Relaxed structures: amorphous SiO2/HfO2 with an oxide layer of 75% Mg and 25% Sm

Each slab has the added oxide between SiO2 below and HfO2 above. Learned potentials melted, quenched and relaxed it. DFT then relaxed only its middle, for up to 12 steps.

A slab (Hf24Mg6O105Si24Sm2), relaxed in r2SCAN:
161
Lattice="10.5 0 0 0 10.5 0 0 0 28" pbc="T T F"
O 4.016 4.548 5.196
O 1.372 5.433 5.315
O 9.2 5.596 5.268
O 5.059 8.904 5.277
O 6.581 5.103 5.402
O 3.246 7.139 5.375
O 7.426 7.683 5.441
O 7.062 10.428 5.514
O 5.934 2.507 5.56
O 8.515 2.015 5.663
O 2.529 9.743 5.654
O 0.161 3.307 5.836
Si 2.9 5.617 5.783
Si 7.759 6.128 5.85
Si 5.436 4.038 5.867
Si 3.629 8.592 5.947
Si 6.535 8.962 5.943
O 0.315 0.647 5.966
Si 0.003 4.905 5.989
Si 7.073 1.446 6.093
Si 9.963 1.967 6.365
Si 1.467 10.311 6.739
O 2.956 5.472 7.408
O 5.168 4.098 7.482
O 7.894 6.068 7.461
O 0.84 8.974 7.457
O 10.377 5.223 7.588
O 3.792 8.636 7.583
O 6.391 8.9 7.582
O 7.075 1.338 7.712
O 2.117 0.875 7.812
O 5.305 6.587 7.942
O 9.82 1.981 7.986
Si 4.356 5.309 8.207
O 4.625 1.343 8.291
Si 5.158 8.145 8.324
Si 9.157 5.873 8.441
Si 10.49 8.708 8.812
O 9.365 9.934 8.782
O 9.67 7.335 8.933
Si 9.181 0.983 9.036
Si 3.166 1.07 9.033
Si 6.058 1.632 9.001
O 6.601 3.056 9.515
O 8.731 4.796 9.55
O 4.034 5.023 9.757
O 5.304 8.55 9.86
O 2.364 2.15 9.95
O 0.993 8.862 10.05
O 3.524 10.381 10.074
O 6.117 0.529 10.184
Si 7.359 4.306 10.258
O 6.405 5.623 10.331
O 8.935 1.411 10.502
Si 4.983 9.914 10.706
Si 4.884 5.607 11.056
Si 1.908 1.958 11.514
O 1.077 0.466 11.64
Si 0.983 9.263 11.627
O 4.284 6.899 11.687
O 7.666 3.835 11.765
O 0.837 3.066 12.007
O 9.913 9.071 12.104
O 3.3 2.056 12.331
O 5.21 4.559 12.293
O 4.885 9.816 12.282
Hf 9.132 0.417 12.363
O 1.994 8.482 12.556
O 7.542 9.899 12.695
O 10.085 5.445 12.823
Si 6.735 4.662 12.857
Si 0.815 4.446 12.992
Mg 8.21 7.877 12.998
O 2.28 5.065 13.095
O 7.385 6.1 13.198
Mg 3.185 6.771 13.253
Mg 3.295 9.533 13.451
Si 3.689 1.728 13.897
O 9.948 0.785 14.07
O 5.244 1.303 14.086
O 6.923 3.797 14.196
O 2.574 0.595 14.254
Hf 6.113 9.848 14.337
O 0.572 3.868 14.552
O 4.502 8.637 14.618
Sm 8.947 4.94 14.836
O 7.685 8.537 14.805
O 3.415 2.863 14.982
Mg 2.596 4.649 15.117
O 7.386 0.706 15.246
O 3.354 6.419 15.233
Sm 0.995 1.861 15.541
Mg 9.018 10.334 15.473
Hf 6.551 2.459 15.659
O 8.37 3.215 16.331
O 8.716 6.402 16.336
Hf 4.096 7.641 16.586
O 5.851 9.226 16.618
O 5.371 1.274 16.823
O 5.365 3.799 16.761
Hf 7.545 7.87 16.77
O 9.372 9.008 16.82
O 2.169 3.725 16.859
O 2.367 8.702 16.883
O 2.256 1.035 17.117
O 9.902 1.138 17.208
O 6.009 6.636 17.227
Mg 0.546 7.988 17.235
Hf 3.771 2.412 17.375
O 0.764 6.21 17.643
O 3.681 6.094 18.017
Hf 8.921 2.848 18.21
Hf 5.5 5.019 18.326
Hf 5.763 10.44 18.342
Hf 1.929 4.976 18.382
Hf 2.494 10.067 18.414
O 7.666 1.107 18.523
Hf 9.181 10.191 18.463
O 7.499 8.953 18.728
O 4.027 0.973 18.844
O 4.177 8.954 18.771
O 0.251 3.539 18.855
O 3.925 3.715 18.923
O 7.324 3.879 18.852
O 0.53 9.264 18.864
O 2.189 4.961 20.52
O 5.691 4.962 20.519
O 9.189 4.961 20.518
O 2.188 10.213 20.532
O 5.691 10.212 20.529
O 9.187 10.213 20.534
O 2.189 2.433 20.719
O 5.686 2.434 20.72
O 9.187 2.434 20.72
O 2.189 7.687 20.724
O 5.688 7.686 20.723
O 9.189 7.686 20.724
Hf 0.439 3.547 21.001
Hf 3.938 3.547 21.003
Hf 7.437 3.548 21.001
Hf 0.439 8.801 21.016
Hf 3.939 8.799 21.014
Hf 7.438 8.8 21.015
Hf 2.188 0.964 22.114
Hf 5.688 0.962 22.113
Hf 9.187 0.966 22.115
Hf 2.188 6.209 22.106
Hf 5.688 6.209 22.106
Hf 9.188 6.208 22.106
O 0.438 2.109 22.53
O 3.937 2.107 22.534
O 7.436 2.109 22.532
O 0.438 4.913 22.476
O 3.939 4.913 22.476
O 7.441 4.914 22.476
O 0.438 7.353 22.535
O 3.937 7.353 22.536
O 7.436 7.354 22.534
O 0.439 10.167 22.491
O 3.942 10.165 22.488
O 7.436 10.167 22.49

A slab (Hf24Mg6O105Si24Sm2), relaxed in r2SCAN:
161
Lattice="10.5 0 0 0 10.5 0 0 0 29" pbc="T T F"
O 6.726 3.791 5.407
O 4.233 2.712 5.477
O 1.91 1.123 5.867
O 9.252 4.657 5.903
Si 5.255 3.833 6.092
O 4.84 5.424 6.071
O 0.233 6.815 6.22
O 0.331 9.541 6.242
Si 3.357 1.663 6.393
Si 7.985 3.82 6.435
O 4.16 0.255 6.621
O 8.543 8.26 6.696
O 8.288 2.269 6.754
Si 10.364 5.351 6.859
Si 10.164 8.204 6.855
Si 1.011 0.326 6.968
O 1.026 4.237 7.002
O 6.202 9.382 7.095
O 4.175 7.852 7.227
Si 4.406 6.244 7.437
Si 4.647 9.438 7.474
O 10.489 1.35 7.673
O 2.946 2.609 7.674
O 5.408 3.419 7.689
Si 7.622 9.087 7.749
O 7.623 4.59 7.825
O 3.037 5.492 7.827
Si 8.918 1.454 7.992
Si 2.288 4.052 8.003
O 8.337 10.475 8.085
O 1.908 10.267 8.192
O 9.9 5.67 8.391
O 10.433 8.205 8.47
O 5.475 5.844 8.645
Si 6.268 4.406 8.678
O 4.267 9.809 9.015
O 7.386 8.302 9.134
O 8.599 2.178 9.389
Si 10.288 6.881 9.397
O 1.828 3.912 9.544
Si 2.786 10.158 9.566
O 6.469 3.647 10.071
O 1.25 6.71 10.068
Si 7.467 2.443 10.51
O 9.178 7.046 10.54
O 2.119 9.056 10.48
O 2.96 0.889 10.638
Si 7.814 7.892 10.62
O 6.76 1.059 10.918
Si 1.621 4.072 11.139
Si 1.793 7.687 11.247
O 6.758 6.924 11.363
O 8.007 9.246 11.45
O 0.35 4.848 11.636
O 1.465 2.594 11.825
O 3.067 4.555 11.773
O 3.272 7.168 11.822
O 8.079 3.034 11.906
Si 2.351 1.313 12.071
Si 7.124 10.434 12.074
O 0.865 7.854 12.515
Si 3.614 5.794 12.627
Mg 9.397 4.466 12.691
O 1.39 0.286 12.949
O 5.197 5.602 12.934
Si 6.649 6.377 12.883
O 5.821 10.038 12.857
O 8.234 0.67 13.075
O 3.41 1.421 13.428
Si 8.091 2.26 13.375
O 7.836 5.383 13.388
O 9.499 2.801 13.932
Mg 2.072 7.757 13.925
O 6.713 7.499 14.042
O 2.881 5.99 14.084
Si 2.447 0.273 14.281
O 6.892 2.515 14.414
O 3.115 9.311 14.398
Mg 10.363 1.148 14.575
Mg 4.963 2.365 14.855
Sm 5.38 9.235 14.851
O 1.546 0.772 15.474
Mg 3.924 5.687 15.662
Sm 7.63 6.055 15.683
O 4.826 0.708 15.882
O 4.871 4.036 15.924
O 4.837 7.356 15.982
O 9.249 1.066 16.21
Mg 7.927 2.538 16.154
O 8.922 4.232 16.35
O 9.188 7.372 16.334
O 6.465 2.407 17.611
O 1.017 2.434 17.713
O 3.688 5.751 17.699
O 0.987 5.866 17.652
O 6.335 5.87 17.711
O 3.496 9.298 17.675
O 6.079 9.304 17.666
Hf 10.275 4.139 17.806
Hf 4.665 0.498 17.857
Hf 10.206 0.805 17.912
O 3.804 2.349 17.875
O 0.511 9.341 17.886
Hf 4.929 4.026 17.953
Hf 10.121 7.427 18.023
Hf 4.709 7.609 17.955
O 9.152 2.667 18.656
O 9.166 5.533 18.776
O 8.486 0.318 18.95
O 8.469 7.859 19.13
Hf 7.399 2.176 19.337
Hf 2.296 2.377 19.324
Hf 2.266 5.786 19.312
Hf 2.099 9.33 19.274
Hf 7.204 9.363 19.323
Hf 7.385 6.003 19.378
O 3.267 0.527 19.46
O 3.283 7.579 19.467
O 3.481 4.116 19.57
O 6 0.616 19.721
O 6.373 4.079 19.694
O 0.796 0.669 19.776
O 0.896 4.124 19.754
O 0.812 7.54 19.806
O 5.992 7.59 19.765
O 1.982 2.356 21.441
O 7.232 2.359 21.44
O 1.98 5.847 21.442
O 7.231 5.849 21.442
O 1.978 9.347 21.438
O 7.228 9.352 21.436
O 4.705 2.349 21.64
O 9.953 2.35 21.634
O 4.702 5.847 21.641
O 9.952 5.849 21.638
O 4.7 9.345 21.634
O 9.951 9.351 21.628
Hf 0.566 0.6 21.92
Hf 5.814 0.597 21.922
Hf 0.569 4.1 21.924
Hf 5.819 4.099 21.928
Hf 0.565 7.599 21.921
Hf 5.814 7.597 21.924
Hf 3.23 2.346 23.027
Hf 8.48 2.348 23.024
Hf 3.228 5.844 23.029
Hf 8.48 5.849 23.027
Hf 3.227 9.343 23.025
Hf 8.479 9.349 23.02
O 1.932 0.601 23.394
O 4.372 0.591 23.447
O 7.183 0.603 23.393
O 9.624 0.597 23.445
O 1.935 4.099 23.402
O 7.186 4.102 23.403
O 9.628 4.098 23.448
O 1.931 7.596 23.397
O 7.184 7.604 23.395
O 9.624 7.602 23.446
O 4.378 4.095 23.454
O 4.373 7.596 23.452

A slab (Hf24Mg6O105Si24Sm2), relaxed in r2SCAN:
161
Lattice="10.5 0 0 0 10.5 0 0 0 29" pbc="T T F"
O 2.177 1.953 5.267
O 4.917 3.121 5.529
O 10.025 1.533 5.686
O 7.594 2.522 5.782
O 1.139 9.95 5.787
O 7.888 10.375 5.915
Si 1.027 1.058 6.046
Si 3.613 2.255 6.04
O 4.228 0.771 6.214
Si 8.544 1.323 6.33
O 7.317 7.693 6.312
Si 6.32 3.353 6.367
O 6.665 4.953 6.374
O 0.892 7.412 6.526
O 9.104 5.886 6.647
O 3.289 8.769 6.665
Si 1.653 8.799 6.835
O 0.946 4.78 6.868
Si 7.343 9.203 6.915
Si 7.544 6.204 6.954
Si 0.102 6.146 7.176
Si 4.272 9.977 7.184
O 3.107 3.1 7.34
O 5.803 9.532 7.306
O 1.308 1.248 7.651
O 6.145 2.661 7.845
Si 2.081 4.221 7.876
O 8.712 1.345 7.975
O 3.034 5.487 8.231
O 8.376 9.32 8.195
O 1.35 9.315 8.376
O 7.179 6.339 8.533
O 3.615 0.023 8.569
Si 2.012 0.276 8.763
O 10.498 6.438 8.756
Si 8.544 0.18 9.099
O 1.226 4.055 9.251
Si 6.724 2.441 9.38
O 8.045 3.395 9.538
Sm 3.161 7.217 9.477
O 7.141 0.877 9.683
Si 0.553 5.396 9.93
O 5.23 7.45 9.894
Si 6.636 6.683 10.031
O 1.836 0.736 10.261
O 9.3 9.998 10.347
O 10.257 2.192 10.381
O 5.685 2.921 10.541
O 7.88 7.55 10.623
Si 9.168 3.355 10.699
O 9.833 4.835 10.813
O 1.566 6.292 10.811
O 6.35 5.398 11.014
Si 1.026 1.726 11.288
Si 8.621 8.807 11.304
O 1.917 2.996 11.733
Si 5.666 4.08 11.706
O 8.584 2.917 12.093
O 7.441 9.588 12.108
O 4.116 4.337 12.159
O 9.905 8.309 12.16
O 0.62 0.882 12.585
O 2.22 8.58 12.642
Mg 1.08 6.834 12.723
Si 2.698 3.884 12.851
O 4.959 8.519 12.948
O 6.434 3.726 13.098
Si 6.494 9.176 13.348
O 1.881 5.174 13.401
Hf 0.386 9.62 13.435
Si 7.967 3.253 13.545
Si 3.499 9.119 13.508
O 3.406 0.215 13.665
O 8.755 4.604 14.109
O 7.22 7.867 14.068
O 2.784 3.005 14.246
O 6.104 10.281 14.376
O 0.42 7.664 14.543
O 8.209 2.105 14.567
O 9.326 9.927 14.595
O 3.405 8.319 14.978
Sm 5.248 7.065 15.1
Hf 2.562 1.223 15.205
O 1.414 10.046 15.169
Mg 2.011 4.652 15.355
Hf 8.792 8.2 15.497
O 3.984 5.366 15.561
Si 9.011 4.799 15.696
Mg 9.141 1.009 15.851
O 8.34 6.264 16.06
Mg 5.899 0.145 16.172
O 0.762 1.863 16.18
O 0.038 4.548 16.198
Hf 1.541 8.271 16.176
O 3.977 0.842 16.527
O 7.975 3.975 16.627
O 7.511 9.06 16.618
O 7.321 1.206 16.989
O 10.204 7.885 17.098
O 2.399 3.997 17.296
O 2.473 6.87 17.317
O 5.546 6.9 17.369
Hf 3.968 5.18 17.545
Mg 7.082 5.628 17.473
Hf 0.68 3.052 17.726
O 9.545 10.497 17.746
O 5.7 4.246 17.843
O 2.166 9.48 17.842
Hf 7.185 2.848 18.075
O 5.59 9.723 18.111
Hf 7.758 10.218 18.402
Hf 3.848 0.24 18.506
O 9.26 2.599 18.54
O 2.037 1.648 18.694
O 5.568 1.744 18.839
Mg 0.644 10.432 18.78
Hf 9.472 7.308 19.037
O 7.852 5.79 19.245
Hf 2.168 7.672 19.187
Hf 5.573 7.867 19.155
O 0.519 6.01 19.307
O 7.611 8.394 19.288
O 3.959 6.181 19.37
O 0.41 8.609 19.623
O 3.844 8.822 19.595
O 0.542 3.467 20.105
O 7.379 3.294 20.212
O 3.903 3.486 20.196
O 7.735 0.728 20.315
O 3.864 0.932 20.484
O 0.375 0.956 20.502
Hf 2.2 2.415 20.686
Hf 9.272 2.415 20.651
Hf 5.559 2.454 20.716
O 5.718 6.85 21.058
O 9.231 6.847 21.063
O 2.216 6.851 21.064
Hf 0.488 5.313 21.262
Hf 3.988 5.316 21.261
Hf 7.493 5.314 21.261
O 2.221 9.421 21.741
O 5.727 9.423 21.729
O 9.221 9.417 21.744
O 2.237 4.328 21.759
O 5.738 4.33 21.758
O 9.237 4.324 21.768
Hf 0.467 0.02 22.288
Hf 3.968 0.022 22.278
Hf 7.469 0.022 22.289
O 2.227 1.358 22.443
O 5.725 1.358 22.445
O 9.228 1.354 22.461
Hf 9.227 7.75 22.871
Hf 2.224 7.753 22.869
Hf 5.725 7.758 22.864
O 0.478 6.499 23.008
O 3.978 6.503 23.002
O 7.478 6.505 22.999
O 0.473 8.94 23.589
O 3.98 8.944 23.581
O 7.467 8.943 23.59

A slab (Hf24Mg6O105Si24Sm2), relaxed in r2SCAN:
161
Lattice="10.5 0 0 0 10.5 0 0 0 28" pbc="T T F"
O 7.251 0.693 5.097
O 0.292 7.362 5.128
O 4.544 0.043 5.181
O 9.718 9.804 5.213
O 3.735 7.748 5.322
O 1.915 9.595 5.252
O 0.119 4.393 5.545
O 5.562 2.706 5.57
Si 5.759 1.071 5.734
Si 0.486 8.895 5.697
Si 3.477 9.357 5.703
Si 8.717 0.44 5.829
O 9.642 1.796 5.827
O 4.323 5.068 5.827
Si 0.344 5.976 6.024
Si 3.5 6.407 6.284
Si 5.507 4.121 6.442
Si 10.071 3.192 6.539
O 1.92 6.02 6.502
O 6.832 5.11 6.574
O 9.479 6.137 6.954
O 5.866 0.78 7.33
O 8.721 3.647 7.304
O 0.529 8.757 7.331
O 3.595 9.379 7.331
O 8.28 10.356 7.3
Si 8.234 5.179 7.441
O 4.152 6.838 7.711
O 6.113 8.684 7.716
O 0.654 3.058 7.756
O 5.189 3.599 7.95
Si 6.819 10.139 7.983
Si 4.563 8.34 8.135
O 0.574 0.648 8.327
Si 0.458 9.596 8.703
Si 0.273 2.055 8.998
O 7.933 5.647 8.967
O 7.117 0.022 9.528
O 9.249 1.813 9.546
Si 5.19 3.588 9.584
O 1.669 9.087 9.636
O 4.294 8.697 9.67
O 9.62 9.62 9.677
O 3.61 3.295 9.849
O 3.327 0.642 10.034
O 5.616 5.085 10.034
Si 8.654 0.38 10.109
O 1.229 2.331 10.255
Si 7.031 5.832 10.329
Si 3.068 9.551 10.288
Si 2.805 2.107 10.542
O 6.063 2.578 10.53
O 6.663 7.392 10.621
Mg 6.182 0.713 11.382
O 8.255 0.529 11.646
O 7.708 5.163 11.662
O 3.082 9.207 11.833
O 3.004 2.132 12.132
Si 6.421 8.041 12.131
O 5.79 9.51 12.228
Mg 6.743 3.513 12.332
O 4.561 4.259 12.611
O 7.927 8.04 12.779
O 5.478 6.894 12.929
O 5.479 1.99 13.208
Si 4.013 2.797 13.222
Mg 8.835 10.031 13.22
Si 2.813 9.427 13.384
Si 4.962 5.507 13.622
O 1.201 9.68 13.559
Sm 8.511 6.098 13.755
O 8.214 3.262 13.938
O 9.935 1.039 14.013
O 3.57 0.12 14.157
O 6.365 4.867 14.235
O 0.196 6.282 14.194
O 2.918 8.079 14.256
Mg 5.491 0.428 14.521
O 3.103 2.937 14.539
Si 9.456 2.436 14.623
O 3.753 5.621 14.648
O 7.317 10.233 14.635
O 9.446 8.749 14.848
O 0.315 3.235 14.935
Hf 0.87 8.062 14.881
Sm 1.591 1.156 15.022
Mg 1.726 4.726 15.091
Si 8.032 9.143 15.545
O 7.237 7.709 15.597
Hf 6.901 3.406 15.726
Mg 3.652 7.152 15.764
O 5.667 1.806 16.099
O 8.643 2.053 16.058
O 1.762 6.835 16.28
O 1.328 9.57 16.316
O 8.156 4.897 16.405
O 5.605 4.69 16.688
O 8.411 9.769 17.041
O 4.97 9.905 17.017
Hf 6.777 6.522 17.118
O 1.684 4.462 17.153
O 4.809 7.028 17.317
O 1.591 1.425 17.452
Hf 5.128 1.193 17.911
O 8.678 6.716 17.913
Hf 8.58 1.36 17.958
O 7.252 2.937 18.018
Hf 1.531 6.519 18.194
Hf 1.518 9.88 18.228
O 3.877 2.8 18.387
O 9.916 2.87 18.433
Hf 1.505 3.106 18.45
Hf 8.69 4.587 18.375
Hf 4.832 4.521 18.47
O 0.243 8.136 18.483
O 2.778 8.175 18.473
Hf 4.743 8.694 18.529
O 6.731 8.104 18.598
Hf 8.764 8.565 18.66
O 10.072 0.13 18.93
O 6.816 0.535 18.917
O 3.485 0.121 18.962
O 6.742 5.339 18.976
O 10.49 5.372 19.03
O 3.221 5.534 19.016
O 1.553 4.168 20.599
O 5.053 4.165 20.597
O 8.55 4.168 20.6
O 1.554 9.418 20.596
O 5.051 9.415 20.597
O 8.55 9.418 20.594
O 1.553 1.444 20.791
O 5.052 1.441 20.792
O 8.551 1.444 20.791
O 1.551 6.693 20.79
O 5.052 6.69 20.791
O 8.551 6.692 20.791
Hf 3.301 0.327 21.083
Hf 6.801 0.327 21.082
Hf 10.302 0.33 21.078
Hf 3.3 5.576 21.08
Hf 6.801 5.576 21.082
Hf 10.301 5.578 21.083
Hf 1.553 2.913 22.182
Hf 5.053 2.912 22.18
Hf 8.552 2.913 22.182
Hf 1.553 8.163 22.178
Hf 5.052 8.161 22.181
Hf 8.552 8.163 22.178
O 10.301 9.456 22.548
O 3.302 1.763 22.609
O 6.802 1.763 22.608
O 10.302 1.765 22.606
O 3.303 4.204 22.553
O 6.799 4.204 22.555
O 10.302 4.206 22.555
O 3.301 7.012 22.605
O 6.802 7.013 22.607
O 10.302 7.016 22.606
O 3.301 9.454 22.554
O 6.802 9.454 22.553

A slab (Hf24Mg6O105Si24Sm2), relaxed in r2SCAN:
161
Lattice="10.5 0 0 0 10.5 0 0 0 28" pbc="T T F"
O 6.674 5.241 5.009
O 9.338 4.465 5.149
O 8.583 6.984 5.238
O 5.724 2.921 5.253
O 5.652 0.36 5.383
O 0.932 2.723 5.526
O 3.814 4.537 5.464
O 0.122 8.522 5.481
O 7.84 9.416 5.477
Si 8.158 5.497 5.638
O 5.369 8.294 5.629
O 1.144 0.239 5.723
Si 5.435 4.437 5.708
O 3.397 1.702 5.816
O 3.029 6.829 5.845
Si 9.041 8.372 5.895
Si 5.002 1.686 5.999
Si 6.322 9.556 6.043
Si 0.051 3.935 6.103
Si 1.845 1.586 6.226
O 1.177 5.092 6.325
Si 1.333 9.261 6.327
Si 2.759 5.348 6.427
O 2.973 9.179 6.37
Si 4.019 7.942 6.461
O 5.596 4.886 7.27
O 8.157 5.403 7.266
O 5.412 1.902 7.544
O 9.838 3.473 7.498
O 8.956 8.503 7.517
O 6.14 9.698 7.661
O 1.737 1.59 7.846
O 4.577 7.365 7.897
O 0.969 8.95 7.884
O 3.217 5.222 8.009
Si 8.679 4.283 8.316
Si 4.744 5.787 8.323
Si 9.995 9.21 8.529
O 9.903 0.354 8.579
O 7.448 3.324 8.774
Si 6.168 2.273 8.916
Si 0.78 1.22 9.083
Si 6.012 9.996 9.223
O 6.821 0.897 9.534
O 4.453 10.31 9.602
O 9.132 4.977 9.721
O 4.733 2.438 9.804
O 5.289 5.695 9.792
O 0.067 2.357 9.966
O 9.859 8.747 10.033
O 2.136 0.906 10.079
Si 3.753 1.13 10.216
O 6.561 8.818 10.176
Si 8.649 4.823 11.272
O 7.049 4.821 11.437
Si 5.564 5.495 11.393
Si 10.377 2.319 11.585
Mg 9.224 9.618 11.56
O 9.036 3.309 11.805
Si 6.396 8.485 11.781
O 3.941 1.275 11.873
O 5.775 7.001 12.046
O 9.632 0.961 12.135
O 4.417 4.659 12.062
O 9.419 5.882 12.232
O 1.154 2.874 12.326
O 5.121 9.413 12.289
Mg 3.004 3.422 12.407
O 7.762 8.827 12.529
Si 4.93 0.413 12.851
Mg 8.11 2.026 13.091
O 6.344 1.107 13.247
Si 9.489 5.706 13.873
O 4.22 0.268 14.305
O 2.938 3.468 14.319
O 8.428 4.593 14.274
O 0.551 5.376 14.369
O 9.336 7.154 14.644
Sm 4.491 7.822 14.953
O 6.331 9.068 14.951
O 8.378 1.78 15.06
O 4.917 5.75 15.071
O 9.679 9.951 15.187
O 0.526 1.719 15.252
Hf 6.096 0.77 15.439
Hf 8.214 8.636 15.415
O 5.945 2.802 15.49
Hf 1.184 3.718 15.462
Hf 4.362 4.004 15.632
Si 9.641 0.976 15.75
O 2.346 8.403 15.748
Sm 2.494 0.646 15.788
Mg 7.958 3.642 15.848
Mg 0.991 6.76 15.806
O 9.984 3.98 16.611
O 2.096 5.165 16.644
O 2.692 2.736 16.663
O 7.435 10.497 16.692
O 4.611 0.505 16.824
O 8.267 7.778 17.188
O 4.412 7.799 17.26
O 9.677 0.983 17.386
O 4.678 4.154 17.659
O 0.713 7.478 17.747
O 7.653 3.924 17.781
Hf 2.495 8.442 17.78
O 1.873 10.334 17.834
Hf 2.701 4.071 18.417
Hf 7.888 0.505 18.566
Hf 9.595 3.896 18.561
Hf 9.497 7.599 18.687
Hf 4.675 0.639 18.822
O 6.291 1.825 18.841
O 0.956 3.084 18.769
Mg 0.566 1.086 18.905
Hf 5.459 7.795 18.946
Hf 6.106 4.09 18.971
O 6.293 9.622 18.96
O 6.329 6.044 19.115
O 3.58 2.287 19.32
O 3.252 5.803 19.322
O 9.158 5.755 19.295
O 3.733 9.198 19.32
O 8.998 9.436 19.338
O 8.89 2.183 19.391
O 4.919 4.066 20.946
O 4.925 0.563 20.951
O 10.176 0.571 20.956
O 10.17 4.08 20.952
O 4.926 7.561 20.954
O 10.178 7.585 20.963
O 2.395 0.57 21.148
O 2.389 4.069 21.139
O 7.642 4.075 21.146
O 7.645 0.57 21.151
O 2.396 7.572 21.151
O 7.648 7.574 21.158
Hf 3.506 2.32 21.428
Hf 8.755 2.325 21.432
Hf 3.51 5.819 21.429
Hf 8.76 5.824 21.442
Hf 3.511 9.32 21.434
Hf 8.764 9.325 21.446
Hf 0.922 0.573 22.54
Hf 6.171 0.568 22.539
Hf 0.922 4.073 22.536
Hf 6.167 4.069 22.534
Hf 0.927 7.574 22.546
Hf 6.173 7.567 22.542
O 4.87 2.319 22.905
O 10.121 2.332 22.906
O 4.874 5.812 22.908
O 10.129 5.828 22.916
O 4.876 9.316 22.912
O 10.127 9.332 22.927
O 2.065 2.324 22.958
O 7.312 2.321 22.957
O 2.071 5.819 22.957
O 7.317 5.817 22.967
O 2.071 9.325 22.963
O 7.317 9.321 22.969

A slab (Hf24Mg6O105Si24Sm2), relaxed in r2SCAN:
161
Lattice="10.5 0 0 0 10.5 0 0 0 28" pbc="T T F"
O 9.456 5.36 5.199
O 6.75 5.894 5.221
O 4.896 7.964 5.195
O 4.37 0.25 5.496
O 0.571 7.324 5.495
O 1.628 4.806 5.582
O 2.514 9.02 5.597
O 4.18 5.397 5.653
Si 5.356 6.507 5.814
O 3.513 2.834 5.94
Si 0.357 5.767 5.934
Si 4.083 9.208 5.919
O 0.042 10.028 5.949
O 6.089 2.103 5.962
Si 8.049 5.33 6.026
Si 1.043 8.726 6.156
Si 4.574 1.642 6.313
Si 3.06 4.377 6.254
O 7.927 3.803 6.534
O 8.487 1.21 6.731
Si 7.349 2.369 6.943
Si 9.803 0.37 7.153
O 8.207 6.273 7.346
O 5.62 6.753 7.397
O 4.476 9.098 7.5
O 0.142 5.611 7.555
O 1.114 8.47 7.748
O 4.504 1.344 7.918
O 0.369 1.413 7.858
O 2.906 4.525 7.877
Si 4.758 7.742 8.334
O 9.441 9.755 8.282
O 6.78 2.412 8.479
Si 9.351 6.058 8.46
O 3.315 7.041 8.501
Si 0.017 8.71 8.906
Si 5.541 1.597 9.113
Si 2.968 5.51 9.146
O 9.609 7.439 9.242
Si 0.443 1.974 9.389
O 0.996 3.483 9.525
O 9.355 4.968 9.624
O 1.506 5.979 9.837
O 5.512 7.798 9.763
O 1.643 1.101 10.027
O 9.467 1.974 10.043
Si 0.39 4.812 10.186
O 0.868 9.11 10.235
O 3.767 4.743 10.257
O 5.424 0.98 10.502
Si 1.725 10.339 11.022
Mg 2.452 7.77 11.115
O 3.195 9.712 11.223
Si 5.525 7.057 11.257
O 7.415 3.121 11.424
O 6.474 5.728 11.363
Si 8.664 2.022 11.512
O 0.256 4.887 11.762
O 4.027 6.821 11.757
O 8.413 0.533 11.946
Mg 4.952 10.305 12.107
Mg 3.46 4.851 12.235
O 6.135 8.292 12.184
Si 6.595 4.303 12.251
O 1.007 0.24 12.387
O 9.755 2.628 12.573
O 1.433 7.865 12.684
O 5.1 3.888 12.763
Si 0.305 3.761 12.933
Mg 9.738 10.06 13.011
O 1.87 3.328 13.099
O 8.678 8.367 13.233
Si 7.107 8.613 13.494
O 7.363 4.613 13.634
O 6.632 10.138 13.728
O 4.341 0.497 14.04
O 2.514 5.765 13.953
Si 1.805 7.248 14.076
O 10.43 4.669 14.227
Sm 2.053 1.038 14.268
Sm 8.711 6.178 14.369
Mg 5.372 3.517 14.705
O 6.837 7.679 14.791
Si 5.752 0.391 14.908
O 0.334 7.13 14.912
O 0.165 10.24 14.889
O 6.408 1.868 15.137
O 2.64 8.212 15.133
O 0.599 2.505 15.154
Hf 1.729 4.322 15.235
O 3.367 3.126 15.36
Hf 0.043 8.723 16.05
O 5.784 9.878 16.221
O 5.71 4.147 16.55
O 2.18 5.898 16.6
O 8.318 6.285 16.597
O 1.996 0.97 16.777
O 8.574 1.16 16.794
Hf 10.334 2.038 16.901
O 5.143 6.892 16.921
Hf 6.997 7.905 16.919
O 8.836 8.905 16.936
Hf 3.296 7.648 16.98
O 5.15 1.646 17.244
Hf 7.076 2.52 17.196
Hf 3.39 2.496 17.314
O 9.09 3.61 17.26
O 1.383 3.541 17.36
O 1.306 8.631 17.573
O 3.695 9.273 18.112
Hf 5.362 5.211 18.238
Hf 8.617 5.261 18.327
Mg 8.481 10.363 18.43
Hf 5.349 10.459 18.357
O 3.652 4.037 18.529
Hf 1.832 5.185 18.456
O 6.798 9.145 18.497
Hf 1.891 10.345 18.456
O 0.085 0.904 18.696
O 6.978 3.993 18.671
O 10.489 6.019 18.796
O 6.993 6.533 18.777
O 3.36 6.553 18.831
O 6.993 1.255 18.867
O 3.399 1.179 18.95
O 1.733 5.245 20.515
O 5.24 5.246 20.517
O 8.733 5.242 20.518
O 1.733 10.495 20.515
O 5.243 10.495 20.516
O 8.733 10.493 20.519
O 1.732 2.518 20.707
O 5.235 2.52 20.709
O 8.732 2.518 20.715
O 1.734 7.77 20.707
O 5.237 7.77 20.71
O 8.735 7.769 20.713
Hf 3.484 1.406 20.998
Hf 6.983 1.403 21.004
Hf 10.482 1.403 21.001
Hf 3.485 6.656 20.999
Hf 6.986 6.653 21.002
Hf 10.483 6.654 21
Hf 1.734 3.99 22.097
Hf 5.235 3.989 22.099
Hf 8.733 3.989 22.102
Hf 1.736 9.24 22.097
Hf 5.238 9.24 22.099
Hf 8.736 9.239 22.102
O 3.486 0.032 22.467
O 6.985 0.03 22.477
O 10.484 0.031 22.474
O 3.482 2.842 22.523
O 6.981 2.839 22.529
O 10.485 2.841 22.526
O 3.483 5.282 22.468
O 6.984 5.28 22.476
O 10.482 5.282 22.473
O 3.485 8.092 22.524
O 6.986 8.088 22.528
O 10.487 8.091 22.525
